Relaxed surfaces of NdNi4Ga6 (P-6m2)

Miller indices refer to the conventional cell with roughly a = 7.0 Å, c = 4.0 Å. A slab's termination, or an adsorbate's site, needn't be the most stable one. Unless it was free, the lattice is the bulk crystal's, which may come from another functional.

A (0001) slab (12 Ga, 2 Nd and 8 Ni atoms), relaxed in RPBE with the first 11 atoms held:
22
Lattice="7.0502 0 0 -3.5251 6.1057 0 0 0 21.553" pbc="T T F"
Ga 0 2.425 6.334
Ga -1.425 4.893 6.334
Ga 1.425 4.893 6.334
Ni 2.233 1.289 6.613
Ni 4.817 1.289 6.613
Ni 3.525 3.527 6.613
Nd 0 0 8.521
Ga 3.525 0.421 8.521
Ga 2.127 2.842 8.521
Ga 4.923 2.842 8.521
Ni 0 4.07 8.521
Ni 2.22 1.282 10.516
Ni 4.83 1.282 10.516
Ga 0 2.425 10.54
Ni 3.525 3.542 10.516
Ga -1.425 4.893 10.54
Ga 1.425 4.893 10.54
Ni 0 4.07 12.449
Nd 0 0 12.464
Ga 3.525 0.407 12.582
Ga 2.115 2.849 12.582
Ga 4.935 2.849 12.582

A (0001) slab (12 Ga, 2 Nd and 8 Ni atoms), relaxed in RPBE with the first 11 atoms held:
22
Lattice="7.0502 0 0 -3.5251 6.1057 0 0 0 21.553" pbc="T T F"
Ga 3.525 0.404 6.462
Ga 2.113 2.851 6.462
Ga 4.937 2.851 6.462
Nd 0 0 6.586
Ni 0 4.07 6.612
Ni 2.226 1.285 8.521
Ni 4.824 1.285 8.521
Ga 0 2.422 8.521
Ni 3.525 3.535 8.521
Ga -1.428 4.895 8.521
Ga 1.428 4.895 8.521
Ni 0 4.07 10.417
Ga 3.525 0.392 10.515
Ga 2.102 2.857 10.515
Ga 4.948 2.857 10.515
Nd 0 0 10.702
Ni 2.233 1.289 12.411
Ni 4.817 1.289 12.411
Ni 3.525 3.527 12.411
Ga 0 2.457 12.74
Ga -1.398 4.877 12.74
Ga 1.398 4.877 12.74

A (0001) slab with CO added as an adsorbate (1 C, 12 Ga, 2 Nd, 8 Ni and 1 O atoms), relaxed in RPBE with the first 11 atoms held:
24
Lattice="7.0502 0 0 -3.5251 6.1057 0 0 0 21.553" pbc="T T F"
Ga 3.525 0.404 6.462
Ga 2.113 2.851 6.462
Ga 4.937 2.851 6.462
Nd 0 0 6.586
Ni 0 4.07 6.612
Ni 2.226 1.285 8.521
Ni 4.824 1.285 8.521
Ga 0 2.422 8.521
Ni 3.525 3.535 8.521
Ga -1.428 4.895 8.521
Ga 1.428 4.895 8.521
Ni 0 4.07 10.403
Ga 3.525 0.401 10.531
Ga 2.11 2.852 10.531
Ga 4.94 2.852 10.531
Nd 0 0 10.675
Ni 2.254 1.301 12.506
Ni 4.796 1.301 12.506
Ni 3.525 3.503 12.507
Ga 0 2.441 12.677
Ga -1.411 4.885 12.678
Ga 1.412 4.885 12.678
C 3.525 2.036 13.832
O 3.526 2.033 15.023

A (0001) slab with CO added as an adsorbate (1 C, 12 Ga, 2 Nd, 8 Ni and 1 O atoms), relaxed in RPBE with the first 11 atoms held:
24
Lattice="7.0502 0 0 -3.5251 6.1057 0 0 0 21.553" pbc="T T F"
Ga 0 2.425 6.334
Ga -1.425 4.893 6.334
Ga 1.425 4.893 6.334
Ni 2.233 1.289 6.613
Ni 4.817 1.289 6.613
Ni 3.525 3.527 6.613
Nd 0 0 8.521
Ga 3.525 0.421 8.521
Ga 2.127 2.842 8.521
Ga 4.923 2.842 8.521
Ni 0 4.07 8.521
Ni 2.202 1.271 10.493
Ni 4.848 1.271 10.493
Ni 3.525 3.563 10.493
Ga 0 2.451 10.567
Ga -1.403 4.88 10.567
Ga 1.403 4.88 10.567
Nd 0 0 12.448
Ga 3.525 0.432 12.516
Ga 2.137 2.836 12.515
Ga 4.913 2.836 12.515
Ni 0 4.07 12.788
C 0 4.071 14.561
O 0 4.071 15.725

A (10-10) slab (12 Ga, 2 Nd and 8 Ni atoms), relaxed in r2SCAN with the first 8 atoms held:
22
Lattice="3.9477 0 0 0 6.8908 0 0 0 26.2652" pbc="T T F"
Ni 1.974 2.182 11.278
Ni 1.974 4.709 11.278
Ga 0 3.445 12.124
Nd 0 0 12.538
Ga 1.974 2.061 13.728
Ga 1.974 4.829 13.728
Ni 0 3.445 14.527
Ni 1.974 0 15.057
Ga 1.974 1.388 7.888
Ga 1.974 5.503 7.888
Ni 0 0 8.535
Ni 1.974 3.445 9.091
Ga 0 2.08 9.735
Ga 0 4.811 9.735
Ga 1.974 0 10.227
Ga 0 1.353 15.726
Ga 0 5.538 15.726
Ga 1.974 3.445 16.072
Ni 1.974 1.264 17.324
Ni 1.974 5.626 17.324
Ga 0 0 18.094
Nd 0 3.445 18.23

A (10-10) slab (24 Ga, 4 Nd and 16 Ni atoms), relaxed in r2SCAN with the first 14 atoms held:
44
Lattice="6.8908 0 0 0 7.8953 0 0 0 27.4553" pbc="T T F"
Ni 1.263 1.974 12.468
Ni 5.627 1.974 12.468
Ni 1.263 5.921 12.468
Ni 5.627 5.921 12.468
Ga 0 0 13.315
Ga 0 3.948 13.315
Nd 3.445 0 13.728
Nd 3.445 3.948 13.728
Ga 1.384 1.974 14.918
Ga 5.507 1.974 14.918
Ga 1.384 5.921 14.918
Ga 5.507 5.921 14.918
Ni 0 0 15.717
Ni 0 3.948 15.717
Nd 0 0 8.147
Ga 2.093 2.063 8.964
Ga 4.798 2.063 8.964
Ga 2.093 5.832 8.964
Ga 4.798 5.832 8.964
Ni 3.445 0 9.589
Ni 3.445 3.948 9.781
Ni 0 1.951 10.299
Ni 0 5.945 10.299
Ga 1.344 3.948 10.917
Ga 5.547 3.948 10.917
Ga 1.434 0 10.974
Ga 5.457 0 10.974
Ga 3.445 1.954 11.356
Ga 3.445 5.941 11.356
Ni 3.445 1.972 16.224
Ni 3.445 5.924 16.224
Ga 2.071 0 16.933
Ga 4.82 0 16.933
Ga 2.055 3.948 16.896
Ga 4.836 3.948 16.896
Ga 0 1.729 17.472
Ga 0 6.167 17.472
Ni 2.225 2.005 18.44
Ni 4.666 2.005 18.44
Ni 2.225 5.891 18.44
Ni 4.666 5.891 18.44
Ga 3.445 0 19.231
Ga 3.445 3.948 19.275
Nd 0 3.948 19.381

A (20-21) slab (30 Ga, 5 Nd and 20 Ni atoms), relaxed in r2SCAN with the first 15 atoms held:
55
Lattice="6.8908 0 0 3.4454 9.8969 0 0 0 26.6547" pbc="T T F"
Ni 3.445 6.803 11.754
Ni 6.891 8.697 12.521
Ga 6.891 6.159 12.605
Ga 3.445 3.398 12.985
Ga 2.061 0.857 13.073
Ga 4.829 0.857 13.073
Nd 6.891 3.149 13.314
Ni 2.182 5.484 13.499
Ni 4.709 5.484 13.499
Ga 4.81 7.973 13.479
Ga 8.971 7.973 13.479
Ni 6.891 0.055 14.134
Ni 3.445 1.95 14.901
Ga 6.891 9.308 14.986
Ga 3.445 6.548 15.365
Ga 3.445 9.82 7.894
Ni 6.891 2.367 7.987
Ga 6.891 7.105 8.21
Ga 5.536 4.384 8.253
Ga 8.246 4.384 8.253
Nd 3.445 6.701 8.618
Ga 2.108 1.629 8.713
Ga 4.783 1.629 8.713
Ni 5.583 9.092 8.731
Ni 8.199 9.092 8.731
Ni 3.445 3.628 9.293
Ni 6.891 5.591 10.162
Ga 6.891 3.023 10.295
Ga 3.445 0.237 10.585
Ga 5.511 7.607 10.685
Ga 8.271 7.607 10.685
Nd 3.445 9.878 10.982
Ni 2.187 2.346 11.127
Ni 4.704 2.346 11.127
Ga 2.083 4.817 11.062
Ga 4.808 4.817 11.062
Ga 2.109 3.975 15.463
Ga 4.782 3.975 15.463
Nd 6.891 6.308 15.698
Ga 1.38 1.166 15.84
Ga 5.511 1.166 15.84
Ni 4.693 8.618 15.898
Ni 9.089 8.618 15.898
Ni 6.891 3.157 16.364
Ni 3.445 5.123 17.319
Ga 3.445 2.692 17.94
Ga 4.74 7.159 17.93
Ga 9.042 7.159 17.93
Nd 6.891 9.508 17.979
Ga 3.445 9.603 17.971
Ni 1.209 1.834 18.095
Ni 5.682 1.834 18.095
Ga 5.57 4.276 18.136
Ga 8.212 4.276 18.136
Ni 6.891 6.255 18.449

A (11-20) slab (18 Ga, 3 Nd and 12 Ni atoms), relaxed in r2SCAN:
33
Lattice="3.9477 0 0 0 11.9353 0 0 0 25.1789" pbc="T T F"
Ga 1.974 1.058 7.861
Ga 0 9.095 7.857
Ni 1.974 10.571 7.914
Ga 1.974 3.546 9.009
Ni 0 2.025 9.078
Ni 1.974 8.47 9.115
Ga 0 11.535 9.068
Nd 0 6.019 9.266
Ni 1.974 10.743 10.419
Ga 1.974 1.263 10.57
Ga 0 9.187 10.554
Ga 0 3.205 11.178
Ga 1.974 7.192 11.21
Ni 1.974 4.727 11.294
Ni 1.974 2.583 12.589
Ga 0 5.544 12.589
Ni 0 7.942 12.589
Ga 1.974 9.574 12.589
Nd 0 11.923 12.589
Ni 1.974 4.727 13.884
Ga 0 3.205 14.001
Ga 1.974 7.192 13.969
Ga 1.974 1.263 14.609
Ga 0 9.187 14.625
Ni 1.974 10.743 14.76
Nd 0 6.019 15.913
Ni 0 2.025 16.101
Ni 1.974 8.47 16.063
Ga 0 11.535 16.111
Ga 1.974 3.546 16.169
Ga 1.974 1.058 17.318
Ga 0 9.095 17.322
Ni 1.974 10.571 17.265

A (0001) slab (18 Ga, 3 Nd and 12 Ni atoms), relaxed in r2SCAN with the first 11 atoms held:
33
Lattice="6.8908 0 0 -3.4454 5.9676 0 0 0 25.3891" pbc="T T F"
Nd 0 0 11.708
Ga 3.445 0.413 11.708
Ga 2.08 2.777 11.708
Ga 4.81 2.777 11.708
Ni 0 3.978 11.708
Ni 2.182 1.26 13.681
Ni 4.709 1.26 13.681
Ga 0 2.38 13.681
Ni 3.445 3.448 13.681
Ga -1.384 4.778 13.681
Ga 1.384 4.778 13.681
Ga 3.445 0.4 7.741
Ga 2.069 2.784 7.741
Ga 4.822 2.784 7.741
Nd 0 0 7.774
Ni 0 3.978 7.822
Ni 2.177 1.257 9.745
Ni 4.714 1.257 9.745
Ga 0 2.375 9.7
Ni 3.445 3.454 9.745
Ga -1.388 4.78 9.7
Ga 1.388 4.78 9.7
Ni 0 3.978 15.539
Ga 3.445 0.382 15.652
Ga 2.053 2.793 15.652
Ga 4.837 2.793 15.652
Nd 0 0 15.803
Ni 2.191 1.265 17.514
Ni 4.7 1.265 17.514
Ni 3.445 3.438 17.514
Ga 0 2.426 17.786
Ga -1.344 4.755 17.786
Ga 1.344 4.755 17.786

A (30-31) slab (36 Ga, 6 Nd and 24 Ni atoms), relaxed in r2SCAN with the first 26 atoms held:
66
Lattice="6.8908 0 0 3.4454 13.2615 0 0 0 26.1786" pbc="T T F"
Nd 0 0 11.313
Ni 6.891 8.841 11.313
Ga 5.507 10.963 11.487
Ga 8.275 10.963 11.487
Ga 6.891 6.359 11.852
Ga 4.81 8.301 12.386
Ga 8.971 8.301 12.386
Ga 3.445 3.711 12.72
Ni 3.445 10.365 12.675
Ni 2.182 5.855 12.852
Ni 4.709 5.855 12.852
Nd 6.891 3.525 13.089
Ni 6.891 12.366 13.089
Ga 2.061 1.227 13.264
Ga 4.829 1.227 13.264
Ga 6.891 9.885 13.628
Ga 4.81 11.826 14.162
Ga 8.971 11.826 14.162
Ni 6.891 0.629 14.451
Ga 3.445 7.237 14.497
Ni 4.709 9.38 14.629
Ni 9.073 9.38 14.629
Ni 3.445 2.63 14.866
Nd 6.891 7.051 14.866
Ga 2.061 4.753 15.04
Ga 4.829 4.753 15.04
Ni 6.891 1.794 7.997
Ga 1.391 3.813 8.093
Ga 5.5 3.813 8.093
Ga 3.445 12.629 8.304
Ga 2.112 1.183 8.823
Ga 4.779 1.183 8.823
Ni 3.445 3.241 9.12
Ga 6.891 10.034 9.144
Ni 5.576 12.069 9.286
Ni 8.206 12.069 9.286
Ni 6.891 5.317 9.511
Ga 5.537 7.38 9.634
Ga 8.245 7.38 9.634
Nd 3.445 9.712 9.604
Ga 6.891 2.817 10.204
Ga 2.1 4.793 10.569
Ga 4.791 4.793 10.569
Ga 3.445 0.158 10.918
Ni 3.445 6.87 10.866
Ni 2.193 2.336 11.099
Ni 4.698 2.336 11.099
Ga 3.445 0.093 15.38
Ga 1.386 2.022 15.873
Ga 5.504 2.022 15.873
Ni 6.891 4.073 16.12
Ga 3.445 10.731 16.42
Nd 6.891 10.557 16.523
Ni 4.693 12.852 16.463
Ni 9.089 12.852 16.463
Ni 3.445 6.184 16.664
Ga 2.152 8.278 16.898
Ga 4.738 8.278 16.898
Ga 3.445 3.907 17.549
Ga 5.57 5.507 17.644
Ga 8.211 5.507 17.644
Ni 6.891 7.505 17.603
Ni 1.232 3.068 18.005
Ni 5.659 3.068 18.005
Ga 6.891 0.952 18.061
Nd 3.445 1.003 18.159

A (21-30) slab (30 Ga, 5 Nd and 20 Ni atoms), relaxed in r2SCAN with the first 22 atoms held:
55
Lattice="3.9477 0 0 0 18.2314 0 0 0 27.9915" pbc="T T F"
Ni 1.974 2.474 12.251
Ga 1.974 13.278 12.271
Nd 0 0 12.727
Ga 1.974 7.29 12.734
Ni 1.974 10.895 12.853
Ga 0 9.386 13.04
Ni 1.974 4.862 13.078
Ga 1.974 15.894 13.177
Ga 0 3.391 13.465
Ni 0 14.325 13.479
Ga 0 11.966 13.933
Ga 1.974 1.558 14.527
Ni 1.974 8.985 14.507
Nd 0 6.511 14.983
Ga 1.974 13.802 14.989
Ni 1.974 17.407 15.108
Ni 1.974 11.373 15.334
Ga 0 15.897 15.295
Ga 1.974 4.174 15.433
Ni 0 2.604 15.735
Ga 0 9.902 15.72
Ga 0 0.245 16.189
Ga 1.974 0.127 7.951
Ni 1.974 15.949 8.381
Ga 0 14.472 8.616
Ga 1.974 2.796 8.817
Ni 0 1.232 9.011
Ga 0 17.081 9.329
Ni 1.974 14.121 9.967
Ga 1.974 6.687 10.079
Ga 1.974 0.74 10.575
Ni 1.974 4.375 10.603
Nd 0 11.745 10.597
Ga 0 2.89 10.765
Ga 1.974 9.297 10.842
Ni 1.974 16.571 10.813
Ni 0 7.857 11.147
Ga 0 15.09 11.237
Ga 0 5.484 11.654
Ga 1.974 8.105 16.746
Ni 1.974 15.503 16.825
Nd 0 13.019 17.119
Ga 1.974 2.08 17.179
Ni 1.974 5.72 17.348
Ga 0 4.2 17.499
Ni 1.974 17.85 17.652
Ga 1.974 10.647 17.815
Ni 0 9.149 18.019
Ga 0 16.391 17.977
Ga 0 6.774 18.514
Ni 1.974 3.682 19.053
Nd 0 1.371 19.224
Ga 1.974 8.419 19.447
Ni 1.974 6.012 19.82
Ga 0 4.6 20.155

A (10-11) slab (24 Ga, 4 Nd and 16 Ni atoms), relaxed in r2SCAN with the first 16 atoms held:
44
Lattice="6.8908 0 0 3.4454 7.1552 0 0 0 28.6616" pbc="T T F"
Ni 2.182 4.318 12.232
Ni 4.709 4.318 12.232
Ni 3.445 0.519 12.378
Ga 4.81 6.672 13.041
Ga 8.971 6.672 13.041
Ga 2.061 2.274 13.583
Ga 4.829 2.274 13.583
Ni 6.891 1.166 14.317
Ga 3.445 4.701 14.345
Nd 6.891 4.356 14.573
Ga 3.445 0.275 14.906
Ni 4.709 6.496 15.524
Ni 9.073 6.496 15.524
Ni 3.445 2.697 15.67
Ga 1.365 1.695 16.333
Ga 5.526 1.695 16.333
Ga 3.445 0.484 7.946
Nd 6.891 0.036 8.155
Ga 6.891 3.212 8.33
Ni 2.079 2.154 8.969
Ni 4.811 2.154 8.969
Ni 6.891 5.526 9.081
Ga 4.837 4.476 9.713
Ga 8.945 4.476 9.713
Ga 2.069 0.084 10.328
Ga 4.822 0.084 10.328
Ga 3.445 2.536 11.007
Ni 3.445 6.116 10.963
Nd 6.891 2.159 11.321
Ga 6.891 5.214 11.602
Ga 4.785 4.417 16.907
Ga 8.997 4.417 16.907
Ni 6.891 3.346 17.508
Ga 3.445 6.814 17.62
Nd 6.891 6.584 17.863
Ni 1.222 1.519 18.767
Ni 5.669 1.519 18.767
Ga 3.445 2.345 18.929
Ni 3.445 4.844 19.061
Ga 5.578 3.842 19.533
Ga 8.204 3.842 19.533
Ga 4.769 6.71 20.142
Ga 9.013 6.71 20.142
Ni 6.891 5.618 20.444

A (11-21) slab (24 Ga, 4 Nd and 16 Ni atoms), relaxed in r2SCAN with the first 19 atoms held:
44
Lattice="7.9415 0 0 -1.0272 7.8748 0 0 0 25.2209" pbc="T T F"
Ga 4.732 1.782 10.625
Ni 1.05 5.015 10.625
Ga 2.119 7.249 10.895
Ni 6.799 5.834 11.577
Ga 4.906 7.391 11.668
Ga 0.778 0.26 11.923
Ni 6.914 1.845 11.923
Nd 3.925 4.47 11.923
Ga 1.155 3.119 12.178
Ni 2.944 1.443 12.269
Ga 0.935 5.9 12.952
Ga 6.694 4.017 13.221
Ni 3.013 7.25 13.221
Ga 5.109 1.609 13.491
Ni 1.847 0.195 14.173
Ga -0.046 1.751 14.264
Ga 2.74 2.495 14.519
Ni 0.935 4.08 14.519
Nd 5.887 6.705 14.519
Ga 4.842 1.623 7.939
Ni 6.912 2.968 8.193
Ga 1.834 7.38 8.155
Ga 0.274 4.973 8.308
Ga 2.969 5.21 9.007
Ga 7.136 0.739 9.076
Ni 4.738 3.686 9.091
Nd 1.905 2.245 9.328
Ga 5.767 5.859 9.288
Ni 3.955 7.455 9.34
Ni -0.061 7.08 9.615
Ga 6.892 3.676 10.426
Ga 3.105 5.342 14.729
Ni 4.906 3.696 14.785
Ga 3.906 0.265 15.579
Ni 6.011 1.679 15.815
Ga 0.751 6.214 15.944
Ga 7.134 3.792 16.253
Ni 3.802 2.451 16.648
Nd 0.982 1.106 16.976
Ga 1.99 4.027 17.002
Ga 4.732 4.624 17.042
Ni 3.008 6.246 16.981
Ni 6.6 6.053 17.141
Ga 4.925 7.739 17.325

A (21-31) slab (36 Ga, 6 Nd and 24 Ni atoms), relaxed in r2SCAN with the first 24 atoms held:
66
Lattice="7.9415 0 0 0.9351 10.4377 0 0 0 27.1847" pbc="T T F"
Ni 2.875 1.236 11.591
Ga 1.743 7.511 11.677
Nd 0 0 12.265
Ga 8.099 5.247 12.537
Ni 7.029 3.015 12.831
Ga 6.107 9.193 12.849
Ga 4.952 1.641 12.906
Ni 3.925 7.895 12.918
Ga 2.944 5.576 13.25
Ga 5.73 6.36 13.312
Ni 7.895 7.592 13.353
Ni 4.837 4.046 13.549
Ga 3.705 10.322 13.635
Nd 1.962 2.81 14.224
Ga 2.119 8.057 14.495
Ga 7.134 1.565 14.807
Ni 1.05 5.826 14.79
Ni 4.952 0.268 14.877
Ga 6.914 4.452 14.864
Ga 4.906 8.387 15.209
Ga 7.692 9.17 15.271
Ni 1.916 10.402 15.312
Ni 6.799 6.856 15.508
Ga 4.732 2.694 15.594
Ga 5.796 1.746 7.989
Nd 4.863 4.738 8.545
Ga 5.231 9.944 8.664
Ga 2.105 3.511 8.829
Ni 7.932 2.281 9.013
Ga 2.061 6.518 8.977
Ni 4.096 7.865 9.035
Ga 8.026 10.369 9.25
Ga 1.792 0.692 9.388
Ni 3.888 1.92 9.39
Ga 7.788 4.694 9.572
Ni 1.863 8.857 9.656
Nd 6.931 7.614 10.298
Ga 6.137 2.441 10.605
Ni 5.137 0.233 10.877
Ga 4.144 6.373 10.935
Ni 1.957 5.1 10.987
Ga 3.955 9.314 10.978
Ga 0.981 2.78 11.281
Ga 3.738 3.53 11.332
Ni 5.949 4.772 11.382
Nd 3.957 5.618 16.193
Ga 3.152 0.407 16.412
Ga 1.114 4.367 16.712
Ni 2.995 8.636 16.722
Ni 6.876 3.112 16.819
Ga 0.886 7.258 16.885
Ga 0.732 1.542 17.153
Ni 2.899 2.773 17.166
Ni 0.87 9.665 17.444
Ga 6.085 0.853 17.591
Ga 6.706 5.552 17.768
Nd 5.867 8.523 18.061
Ga 5.108 3.232 18.463
Ni 3.919 1.057 18.571
Ni 1.046 5.721 18.698
Ga 2.908 7.283 18.706
Ga 2.926 10.025 18.818
Ni 4.561 5.579 18.922
Ni 1.746 1.956 19.231
Ga 7.878 3.524 19.198
Ga 2.727 4.119 19.203
